Relaxed structures from a DFT study of a Si dangling bond (backed by three Si) near the interface of Al2O3 on Si(001)

They can include metastable forms and reference structures, such as a clean host or a free molecule. Learned potentials proposed many of the starting structures, and made any amorphous part.

A reaction's end (Al54H6O93Si104), relaxed in r2SCAN:
257
Lattice="10.8885 0 0 0 10.8885 0 0.0498 0.3116 31.9149" pbc="T T T"
O 1.445 4.244 0.033
O 4.028 7.094 0.105
Si 8.364 2.579 0.546
Si 0.232 5.296 0.522
Si 5.101 5.923 0.53
Si 5.999 10.429 0.491
Si 7.731 8.763 0.635
Si 10.69 0.439 0.678
Si 2.558 3.189 0.69
Si 3.038 8.255 0.715
Si 6.859 1.339 1.837
Si 1.376 6.963 1.803
Si 6.799 6.975 1.836
Si 9.559 4.167 1.87
Si 9.487 9.697 1.879
Si 1.426 1.551 1.952
Si 4.098 4.343 1.978
Si 4.308 9.681 1.998
Si 5.508 2.841 3.146
Si 2.836 0.158 3.229
Si 8.199 5.592 3.158
Si 0.028 8.316 3.168
Si 8.199 0.138 3.343
Si 10.89 2.858 3.316
Si 2.701 5.662 3.306
Si 5.538 8.271 3.37
Si 6.849 4.22 4.538
Si 1.41 9.678 4.545
Si 4.148 1.542 4.594
Si 1.375 4.251 4.638
Si 9.551 6.961 4.558
Si 9.558 1.504 4.676
Si 4.099 6.962 4.668
Si 6.875 9.646 4.704
Si 5.484 5.564 5.943
Si 0.064 0.129 5.957
Si 5.482 0.162 5.984
Si 2.763 2.88 5.962
Si 8.185 2.893 5.972
Si 0.013 5.617 5.968
Si 2.741 8.342 5.974
Si 8.239 8.286 6.01
Si 1.404 1.504 7.325
Si 6.842 1.524 7.348
Si 4.125 4.232 7.319
Si 9.55 4.248 7.333
Si 6.839 6.925 7.33
Si 1.392 6.973 7.333
Si 4.104 9.689 7.338
Si 9.602 9.672 7.336
Si 2.745 0.146 8.703
Si 8.229 0.15 8.682
Si 0.024 2.866 8.678
Si 5.47 2.888 8.692
Si 2.77 5.599 8.673
Si 8.199 5.59 8.708
Si 0.051 8.33 8.706
Si 5.475 8.308 8.679
Si 4.108 1.518 10.028
Si 1.391 4.24 10.02
Si 9.561 6.982 10.041
Si 6.859 9.67 10.028
Si 9.562 1.511 10.081
Si 6.84 4.23 10.065
Si 4.128 6.944 10.062
Si 1.388 9.681 10.091
Si 5.509 0.18 11.35
Si 2.729 2.859 11.374
Si 8.168 2.859 11.438
Si 0.034 5.617 11.368
Si 5.526 5.612 11.438
Si 2.753 8.296 11.417
Si 8.206 8.319 11.423
Si 0.019 0.146 11.471
Si 4.143 4.182 12.689
Si 9.53 4.294 12.71
Si 4.175 9.692 12.664
Si 1.388 1.537 12.802
Si 6.813 1.481 12.826
Si 1.371 6.937 12.781
Si 6.902 6.967 12.844
Si 9.512 9.676 12.839
Si 2.809 5.524 14.013
Si 2.843 11.008 14.039
Si 10.824 2.947 14.071
Si 5.528 8.423 14.085
Si 5.425 2.857 14.155
Si 8.264 5.575 14.232
Si 10.871 8.282 14.166
Si 8.126 11.018 14.254
Si 4.148 6.988 15.248
Si 1.428 4.206 15.38
Si 1.429 9.701 15.35
Si 9.446 1.639 15.497
Si 6.787 4.203 15.521
Si 4.085 1.463 15.558
Si 9.594 6.949 15.691
Si 6.751 9.671 15.716
Si 0.43 0.611 16.404
Si 2.148 2.283 16.567
Si 5.668 5.916 16.647
Si 2.699 8.196 16.592
Si 0.546 5.862 16.769
Si 7.878 2.714 17.013
Si 7.966 8.098 17.033
Si 5.558 0.4 17.102
O 1.584 7.093 17.11
O 6.849 6.894 17.296
H 10.724 2.954 17.368
O 6.927 1.363 17.508
H 0.131 0.337 17.84
H 10.186 3.193 17.831
H 4.867 5.38 17.765
O 3.62 8.76 17.784
O 2.189 2.352 18.233
O 0.517 5.155 18.245
O 8.21 3.355 18.444
O 8.516 8.751 18.401
O 5.176 0.353 18.742
Al 1.637 0.855 19.304
Al 1.077 3.632 19.254
O 1.516 10.033 19.278
Al 7.023 0.883 19.407
Al 3.753 8.281 19.441
O 8.789 0.622 19.595
O 2.524 4.65 19.631
O 5.453 7.625 19.581
O 0.393 2.047 19.765
O 5.463 4.688 19.83
Al 1.185 6.058 19.78
O 7.942 5.62 19.861
Al 8.657 9.642 19.935
Al 6.28 6.169 20.017
O 2.274 7.482 19.989
Al 7.595 3.781 20.145
O 10.716 7.22 20.137
O 6.569 2.28 20.326
O 6.915 10.165 20.319
Al 0.874 8.792 20.36
Al 4.457 11.082 20.441
O 2.919 1.045 20.521
Al 9.838 1.595 20.647
Al 3.943 4.42 20.585
O 0.273 4.678 20.569
Al 9.138 6.636 20.713
O 4.3 9.385 20.718
O 10.185 9.65 20.806
Al 6.044 8.701 20.981
O 9.059 3.129 21.147
O 8.096 8.115 21.091
O 4.154 3.033 21.646
O 6.117 6.633 21.773
O 5.239 0.719 21.951
O 3.432 5.499 22.004
O 10.59 0.931 22.084
Al 2.826 1.91 22.065
Al 5.861 2.488 22.085
O 6.932 4.056 22.057
Al 10.449 4.446 22.145
O 1.393 9.214 22.114
O 9.092 5.691 22.24
O 1.539 3.12 22.383
Al 10.653 10.032 22.531
Al 4.671 6.474 22.753
O 6.242 9.136 22.75
O 7.382 1.668 22.917
Al 8.217 8.448 22.898
Al 6.689 10.929 22.932
Al 8.338 3.12 22.964
Al 2.195 4.65 22.974
O 0.74 5.613 23.044
Al 7.238 5.574 23.101
O 10.008 8.299 23.177
O 2.18 0.897 23.334
O 3.998 7.966 23.269
O 8.375 10.218 23.272
O 10.082 3.186 23.438
Al 2.441 8.769 23.413
Al 0.445 1.83 23.508
Al 10.918 6.99 23.947
O 5.306 2.725 23.98
O 5.504 5.569 23.983
O 7.668 7.146 23.962
O 7.961 4.344 24.31
Al 4.993 9.178 24.287
O 10.79 10.786 24.27
O 3.008 4.131 24.428
O 5.75 10.823 24.52
O 1.478 7.838 24.577
Al 4.769 4.205 24.711
O 3.211 9.761 24.725
Al 9.166 10.474 24.856
Al 2.136 0.438 25.086
Al 5.076 1.416 25.1
O 1.04 2.066 25.293
O 10.264 6.151 25.353
Al 8.88 5.059 25.592
O 3.444 1.571 25.701
Al 7.411 7.675 25.651
O 5.721 8.284 25.651
O 8.57 9.038 25.714
Al 2.325 3.16 25.852
O 8.576 0.606 26.194
Al 2.012 8.438 26.202
O 7.73 6.093 26.447
O 1.449 10.218 26.449
O 4.505 4.342 26.489
O 1.859 4.912 26.548
O 5.88 2.01 26.572
O 9.881 4.221 26.811
O 3.48 7.435 26.76
Al 0.291 5.742 26.913
Al 3.4 5.701 27.064
Al 7.365 1.367 27.177
O 0.808 7.518 27.183
Al 5.194 8.108 27.421
Al 8.237 9.747 27.375
O 2.74 2.892 27.737
Al 4.733 2.863 27.683
O 7.256 8.285 27.688
Al 0.417 10.857 27.751
Al 9.681 2.975 27.993
O 9.946 9.719 27.97
O 7.969 2.648 28.174
Al 7.622 6.585 28.173
O 7.06 10.885 28.219
O 10.624 1.517 28.336
O 5.661 6.538 28.264
O 4.687 9.425 28.378
O 9.444 6.884 28.529
Al 10.654 8.126 28.488
O 0.523 5.224 28.681
O 4.435 1.352 28.777
O 3.323 5.277 28.847
Al 1.913 4.192 28.875
O 1.804 10.938 28.94
Al 2.707 1.54 28.951
O 5.607 3.774 28.96
Al 5.458 10.752 29.119
O 7.965 5.222 29.296
Al 5.008 5.398 29.419
Al 7.291 3.633 29.528
Al 9.818 5.406 29.616
O 9.909 3.512 29.682
O 1.649 2.691 29.896
O 0.579 8.572 29.891
Al 10.853 2.073 30.18
Al 1.406 9.939 30.38
O 5.704 10.916 30.838
O 0.39 0.425 31.03
O 5.529 5.557 31.036
O 7.534 3.156 31.152
O 10.291 6.017 31.165
H 8.199 8.698 31.164
H 3.428 2.878 31.529
O 2.627 9.625 31.507
O 9.784 1.986 31.882

A reaction's end (Al54H6O93Si104), relaxed in r2SCAN:
257
Lattice="10.8885 0 0 0 10.8885 0 0.0498 0.3116 31.9149" pbc="T T T"
O 1.455 4.251 0.031
O 4.039 7.1 0.104
Si 8.372 2.584 0.546
Si 0.24 5.301 0.521
Si 5.109 5.926 0.528
Si 6.008 10.436 0.489
Si 7.74 8.769 0.633
Si 10.699 0.443 0.677
Si 2.567 3.195 0.688
Si 3.046 8.261 0.71
Si 6.87 1.343 1.839
Si 1.386 6.968 1.802
Si 6.809 6.979 1.834
Si 9.569 4.171 1.87
Si 9.497 9.701 1.879
Si 1.436 1.556 1.95
Si 4.108 4.347 1.978
Si 4.316 9.686 1.994
Si 5.521 2.847 3.147
Si 2.848 0.164 3.228
Si 8.211 5.598 3.157
Si 0.04 8.321 3.169
Si 8.212 0.143 3.345
Si 0.014 2.863 3.317
Si 2.713 5.668 3.306
Si 5.548 8.276 3.367
Si 6.863 4.224 4.539
Si 1.425 9.683 4.545
Si 4.162 1.546 4.595
Si 1.389 4.256 4.639
Si 9.564 6.965 4.558
Si 9.573 1.509 4.678
Si 4.112 6.967 4.668
Si 6.887 9.649 4.704
Si 5.5 5.569 5.944
Si 0.082 0.136 5.959
Si 5.497 0.167 5.986
Si 2.779 2.886 5.962
Si 8.202 2.9 5.975
Si 0.029 5.622 5.97
Si 2.756 8.347 5.976
Si 8.254 8.291 6.011
Si 1.424 1.51 7.328
Si 4.143 4.236 7.322
Si 9.568 4.254 7.337
Si 6.854 6.928 7.333
Si 1.406 6.977 7.337
Si 4.121 9.693 7.341
Si 9.619 9.677 7.336
Si 6.861 1.528 7.35
Si 2.766 0.153 8.707
Si 8.25 0.154 8.684
Si 0.045 2.872 8.683
Si 5.49 2.892 8.695
Si 2.788 5.604 8.676
Si 8.217 5.597 8.712
Si 0.067 8.337 8.71
Si 5.493 8.314 8.682
Si 4.136 1.52 10.036
Si 1.414 4.244 10.026
Si 9.575 6.993 10.048
Si 6.883 9.672 10.03
Si 9.587 1.512 10.084
Si 6.861 4.233 10.068
Si 4.144 6.95 10.066
Si 1.406 9.689 10.093
Si 5.544 0.181 11.357
Si 2.757 2.862 11.379
Si 8.195 2.86 11.44
Si 0.053 5.627 11.365
Si 5.546 5.619 11.437
Si 2.771 8.308 11.421
Si 8.222 8.328 11.44
Si 0.042 0.149 11.481
Si 4.173 4.186 12.69
Si 9.553 4.301 12.705
Si 4.206 9.695 12.668
Si 1.421 1.536 12.807
Si 6.855 1.476 12.837
Si 1.381 6.953 12.781
Si 6.911 6.969 12.855
Si 9.532 9.686 12.86
Si 2.829 5.542 13.99
Si 2.889 11.013 14.048
Si 5.471 2.859 14.148
Si 10.863 2.965 14.059
Si 5.536 8.423 14.107
Si 8.277 5.57 14.228
Si 10.877 8.283 14.189
Si 8.165 0.142 14.3
Si 4.144 6.981 15.26
Si 1.471 9.704 15.35
Si 1.46 4.233 15.356
Si 9.525 1.677 15.527
Si 6.835 4.181 15.527
Si 4.136 1.488 15.554
Si 9.571 6.933 15.709
Si 6.766 9.658 15.742
Si 0.558 0.693 16.36
H 9.81 9.75 16.48
Si 2.221 2.353 16.561
Si 5.637 5.845 16.634
Si 2.672 8.157 16.619
Si 0.516 5.824 16.76
Si 5.603 0.425 17.098
Si 7.961 2.724 17.05
Si 7.902 8.028 17.085
O 1.554 7.052 17.16
H 9.757 9.698 17.22
O 6.784 6.829 17.333
O 6.976 1.375 17.515
H 4.809 5.268 17.713
H 0.284 0.429 17.803
O 3.593 8.734 17.802
O 2.206 2.381 18.23
O 0.437 5.048 18.202
O 8.284 3.35 18.48
O 8.39 8.64 18.5
O 5.203 0.361 18.739
Al 1.066 3.631 19.243
Al 1.606 0.854 19.26
O 1.474 10.028 19.275
Al 7.016 0.878 19.422
Al 3.73 8.272 19.459
O 8.776 0.582 19.596
O 2.503 4.681 19.592
O 5.429 7.63 19.599
O 0.339 2.056 19.669
O 5.426 4.705 19.811
Al 1.162 6.05 19.756
O 7.924 5.618 19.865
Al 6.262 6.168 20.012
O 2.246 7.477 20.002
Al 8.613 9.61 19.981
Al 7.624 3.78 20.149
O 10.689 7.206 20.097
O 6.576 2.292 20.318
Al 4.433 0.201 20.425
Al 0.852 8.781 20.358
O 6.891 10.175 20.38
O 2.887 1.046 20.492
Al 9.829 1.592 20.615
Al 3.912 4.431 20.566
O 0.277 4.676 20.571
Al 9.119 6.635 20.71
O 4.27 9.395 20.72
O 10.16 9.617 20.813
Al 6.01 8.694 21.005
O 8.076 8.104 21.125
O 9.065 3.123 21.157
O 4.133 3.036 21.618
O 6.099 6.628 21.774
O 5.207 0.734 21.939
O 10.616 0.927 22.033
Al 2.814 1.902 22.048
O 3.411 5.496 21.997
Al 5.845 2.499 22.069
O 6.927 4.058 22.051
Al 10.441 4.431 22.143
O 1.378 9.211 22.112
O 9.087 5.686 22.236
O 1.526 3.113 22.369
Al 10.643 10.034 22.519
Al 4.652 6.465 22.75
O 6.208 9.132 22.766
O 7.363 1.666 22.904
Al 8.213 8.442 22.917
Al 6.664 10.926 22.907
Al 8.327 3.113 22.968
Al 2.179 4.641 22.968
O 0.725 5.602 23.053
Al 7.226 5.572 23.099
O 10.002 8.303 23.192
O 2.179 0.891 23.329
O 3.981 7.958 23.27
O 8.352 10.218 23.255
O 10.071 3.165 23.441
Al 2.43 8.769 23.41
Al 0.429 1.805 23.504
Al 10.911 6.986 23.95
O 5.293 2.733 23.966
O 5.492 5.568 23.981
O 7.656 7.14 23.97
O 10.75 10.825 24.241
O 7.953 4.341 24.309
Al 4.983 9.178 24.286
O 2.996 4.129 24.422
O 5.74 10.829 24.511
O 1.47 7.839 24.576
Al 4.756 4.207 24.707
O 3.205 9.76 24.724
Al 9.136 10.491 24.84
Al 2.153 0.448 25.086
Al 5.081 1.426 25.091
O 1.044 2.059 25.291
O 10.253 6.155 25.357
Al 8.87 5.059 25.593
O 3.452 1.579 25.702
Al 7.4 7.677 25.658
O 5.71 8.286 25.654
O 8.552 9.051 25.7
Al 2.316 3.165 25.849
O 8.567 0.617 26.189
Al 2.004 8.442 26.197
O 1.437 10.224 26.432
O 4.495 4.348 26.485
O 1.85 4.917 26.543
O 7.721 6.092 26.45
O 5.882 2.025 26.563
O 9.873 4.222 26.812
O 3.471 7.44 26.762
Al 0.283 5.745 26.912
Al 3.389 5.705 27.061
Al 7.36 1.376 27.178
O 0.802 7.523 27.181
Al 5.184 8.111 27.422
Al 8.231 9.755 27.365
O 2.733 2.897 27.733
Al 4.729 2.869 27.676
O 7.257 8.288 27.681
Al 0.411 10.864 27.739
Al 9.676 2.98 27.996
O 9.94 9.724 27.96
O 7.965 2.65 28.182
Al 7.618 6.588 28.175
O 7.053 10.89 28.213
O 10.62 1.521 28.335
O 5.658 6.546 28.268
O 4.683 9.427 28.384
O 9.441 6.887 28.531
Al 10.647 8.133 28.484
O 0.52 5.228 28.68
O 4.432 1.356 28.771
O 3.318 5.281 28.845
Al 2.703 1.543 28.944
Al 1.909 4.195 28.876
O 1.801 10.94 28.928
O 5.603 3.779 28.956
Al 5.456 10.757 29.118
O 7.963 5.226 29.299
Al 5.003 5.402 29.417
Al 7.284 3.639 29.533
Al 9.817 5.41 29.618
O 9.911 3.516 29.684
O 1.65 2.692 29.896
O 0.572 8.579 29.887
Al 10.854 2.075 30.179
Al 1.408 9.943 30.372
O 5.711 10.926 30.836
O 0.397 0.429 31.028
O 5.529 5.556 31.034
O 7.537 3.162 31.155
O 10.296 6.02 31.165
H 8.211 8.704 31.163
H 3.436 2.886 31.524
O 2.632 9.625 31.496
O 9.79 1.989 31.882

A reaction's end (Al54H6O93Si104), relaxed in r2SCAN:
257
Lattice="10.8885 0 0 0 10.8885 0 0.0498 0.3116 31.9149" pbc="T T T"
O 1.456 4.252 0.031
O 4.039 7.101 0.105
Si 8.373 2.585 0.547
Si 0.241 5.302 0.521
Si 5.109 5.927 0.529
Si 6.009 10.437 0.49
Si 7.741 8.771 0.634
Si 10.7 0.444 0.679
Si 2.568 3.197 0.688
Si 3.046 8.262 0.711
Si 6.87 1.344 1.839
Si 1.386 6.97 1.802
Si 6.81 6.981 1.834
Si 9.569 4.173 1.87
Si 9.497 9.703 1.88
Si 1.437 1.558 1.951
Si 4.108 4.348 1.979
Si 4.316 9.688 1.995
Si 5.52 2.849 3.148
Si 2.848 0.166 3.228
Si 8.211 5.6 3.158
Si 0.04 8.323 3.17
Si 8.212 0.145 3.345
Si 0.014 2.865 3.316
Si 2.713 5.67 3.306
Si 5.549 8.278 3.368
Si 6.863 4.227 4.539
Si 1.424 9.685 4.546
Si 4.162 1.549 4.595
Si 1.389 4.258 4.639
Si 9.564 6.967 4.559
Si 9.573 1.511 4.677
Si 4.112 6.969 4.668
Si 6.887 9.652 4.704
Si 5.499 5.572 5.944
Si 0.08 0.139 5.959
Si 5.497 0.17 5.986
Si 2.779 2.889 5.962
Si 8.201 2.902 5.975
Si 0.028 5.625 5.97
Si 2.756 8.35 5.976
Si 8.253 8.294 6.011
Si 1.423 1.513 7.328
Si 6.86 1.532 7.35
Si 4.142 4.239 7.322
Si 9.567 4.257 7.337
Si 6.853 6.932 7.332
Si 1.406 6.98 7.337
Si 4.12 9.696 7.341
Si 9.618 9.681 7.336
Si 2.765 0.156 8.706
Si 8.247 0.158 8.686
Si 0.044 2.875 8.682
Si 5.489 2.896 8.694
Si 2.787 5.606 8.677
Si 8.217 5.601 8.71
Si 0.067 8.342 8.708
Si 5.491 8.316 8.682
Si 4.134 1.523 10.034
Si 1.413 4.247 10.026
Si 9.574 6.999 10.044
Si 6.879 9.676 10.031
Si 9.586 1.517 10.084
Si 6.86 4.237 10.067
Si 4.143 6.953 10.067
Si 1.407 9.692 10.092
Si 5.537 0.185 11.358
Si 2.757 2.864 11.379
Si 8.194 2.866 11.438
Si 0.052 5.635 11.361
Si 5.546 5.622 11.438
Si 2.77 8.31 11.423
Si 8.22 8.332 11.437
Si 0.042 0.153 11.477
Si 4.172 4.189 12.691
Si 9.55 4.315 12.7
Si 4.199 9.7 12.673
Si 1.419 1.539 12.806
Si 6.851 1.482 12.831
Si 1.379 6.955 12.783
Si 6.911 6.976 12.855
Si 9.529 9.692 12.854
Si 10.864 2.98 14.044
Si 2.829 5.545 13.993
Si 5.468 2.86 14.148
Si 5.537 8.43 14.108
Si 2.873 11.009 14.059
Si 8.277 5.58 14.232
Si 10.871 8.289 14.186
Si 8.164 0.151 14.29
Si 4.145 6.987 15.259
Si 1.464 4.227 15.357
Si 1.448 9.696 15.366
Si 9.53 1.699 15.504
Si 6.833 4.184 15.524
Si 4.136 1.482 15.554
Si 9.586 6.942 15.71
Si 6.774 9.656 15.746
Si 0.54 0.691 16.358
Si 2.22 2.339 16.559
Si 5.641 5.852 16.631
Si 2.672 8.156 16.622
Si 0.523 5.819 16.762
H 9.012 10.419 16.872
Si 7.96 2.73 17.048
Si 5.605 0.426 17.1
Si 7.925 8.024 17.093
O 1.567 7.04 17.166
O 6.801 6.826 17.321
O 6.967 1.39 17.519
H 9.196 10.671 17.545
H 4.818 5.282 17.717
H 0.274 0.429 17.802
O 3.595 8.736 17.802
O 2.202 2.373 18.228
O 0.437 5.044 18.204
O 8.291 3.35 18.479
O 8.432 8.59 18.516
O 5.203 0.361 18.741
Al 1.066 3.626 19.243
Al 1.608 0.851 19.263
O 1.478 10.026 19.276
Al 7.014 0.873 19.427
Al 3.735 8.266 19.457
O 8.776 0.579 19.609
O 2.506 4.674 19.592
O 5.434 7.625 19.593
O 0.34 2.051 19.673
O 5.427 4.699 19.813
Al 1.166 6.045 19.758
O 7.926 5.613 19.866
Al 6.263 6.162 20.011
O 2.252 7.473 20.001
Al 8.619 9.592 19.983
Al 7.629 3.777 20.149
O 10.697 7.201 20.107
O 6.581 2.29 20.321
Al 0.856 8.777 20.359
O 6.895 10.158 20.362
Al 4.433 11.082 20.427
O 2.889 1.043 20.496
Al 9.832 1.59 20.624
Al 3.913 4.426 20.567
O 0.282 4.671 20.575
Al 9.122 6.633 20.709
O 4.274 9.388 20.721
O 10.165 9.614 20.817
Al 6.013 8.686 21.006
O 8.081 8.099 21.133
O 9.069 3.122 21.16
O 4.136 3.032 21.62
O 6.099 6.63 21.772
O 5.216 0.729 21.935
O 10.621 0.924 22.039
O 3.412 5.492 21.997
Al 2.816 1.899 22.051
Al 5.849 2.496 22.07
O 6.93 4.056 22.054
Al 10.441 4.431 22.145
O 1.383 9.207 22.114
O 9.088 5.684 22.237
O 1.529 3.108 22.374
Al 10.649 10.03 22.522
Al 4.653 6.462 22.75
O 6.212 9.132 22.766
O 7.366 1.664 22.908
Al 8.218 8.44 22.921
Al 6.667 10.925 22.914
Al 8.329 3.112 22.971
Al 2.181 4.638 22.971
O 0.726 5.599 23.056
Al 7.229 5.57 23.1
O 10.006 8.302 23.198
O 2.184 0.888 23.332
O 3.984 7.955 23.272
O 8.355 10.216 23.259
O 10.074 3.164 23.443
Al 2.433 8.765 23.412
Al 0.433 1.805 23.507
O 5.295 2.729 23.967
O 5.494 5.565 23.98
Al 10.914 6.984 23.953
O 7.658 7.138 23.972
O 10.757 10.821 24.245
O 7.955 4.34 24.311
Al 4.986 9.174 24.287
O 2.999 4.127 24.424
O 5.741 10.827 24.513
O 1.474 7.835 24.578
Al 4.758 4.204 24.708
O 3.208 9.756 24.728
Al 9.142 10.488 24.843
Al 2.155 0.445 25.088
Al 5.082 1.424 25.094
O 1.047 2.058 25.293
O 10.255 6.154 25.36
Al 8.873 5.058 25.595
O 3.453 1.576 25.706
Al 7.402 7.675 25.659
O 5.713 8.284 25.656
O 8.554 9.049 25.702
Al 2.319 3.163 25.852
O 8.57 0.615 26.191
Al 2.008 8.441 26.199
O 1.44 10.223 26.435
O 4.498 4.346 26.486
O 1.852 4.916 26.544
O 7.723 6.09 26.452
O 5.884 2.023 26.565
O 9.876 4.221 26.814
O 3.474 7.438 26.765
Al 0.286 5.745 26.914
Al 3.392 5.703 27.062
Al 7.362 1.374 27.178
O 0.805 7.522 27.183
Al 5.186 8.109 27.424
Al 8.233 9.753 27.367
O 2.735 2.897 27.736
Al 4.731 2.867 27.678
O 7.259 8.287 27.683
Al 0.413 10.862 27.741
Al 9.678 2.978 27.997
O 9.943 9.723 27.962
O 7.967 2.649 28.182
Al 7.62 6.587 28.177
O 7.055 10.888 28.214
O 10.622 1.52 28.337
O 5.661 6.544 28.269
O 4.685 9.426 28.385
O 9.444 6.885 28.53
Al 10.649 8.131 28.485
O 0.523 5.227 28.682
O 4.434 1.355 28.772
O 3.321 5.28 28.846
Al 2.705 1.542 28.946
Al 1.911 4.194 28.88
O 1.802 10.939 28.93
O 5.604 3.777 28.958
Al 5.458 10.756 29.119
O 7.965 5.224 29.3
Al 5.005 5.401 29.418
Al 7.286 3.638 29.533
Al 9.819 5.409 29.619
O 9.912 3.515 29.685
O 1.651 2.691 29.898
O 0.573 8.579 29.89
Al 10.855 2.074 30.181
Al 1.408 9.942 30.374
O 5.712 10.926 30.837
O 0.397 0.429 31.03
O 5.53 5.556 31.035
O 7.538 3.161 31.155
O 10.297 6.021 31.165
H 8.211 8.706 31.164
H 3.437 2.888 31.525
O 2.633 9.626 31.497
O 9.791 1.99 31.883
